Relaxed structures from a DFT study of gaseous WSF2; name: difluorosulfidotungsten

They can include metastable forms and fragments. An ion may have rearranged or come apart. Learned potentials proposed many of the starting structures.

The neutral form of WSF2 (2 F, 1 S and 1 W atoms, singlet), relaxed in ωB97X-D3(BJ):
4
pbc="F F F"
W 0.026 -0.07 0.114
S -0.371 0.986 -1.628
F -1.37 -0.14 1.301
F 1.715 -0.776 0.213

The cation of WSF2 (2 F, 1 S and 1 W atoms, charge +1, doublet), relaxed in ωB97X-D3(BJ):
4
pbc="F F F"
W -0.053 -0.246 -0.012
S -0.144 1.436 -1.181
F -1.432 -0.293 1.15
F 1.629 -0.897 0.043

The anion of WSF2 (2 F, 1 S and 1 W atoms, charge -1, doublet), relaxed in ωB97X-D3(BJ):
4
pbc="F F F"
W -0.006 0.013 -0.02
S -0.429 1.124 -1.798
F -1.198 -0.267 1.439
F 1.634 -0.869 0.38
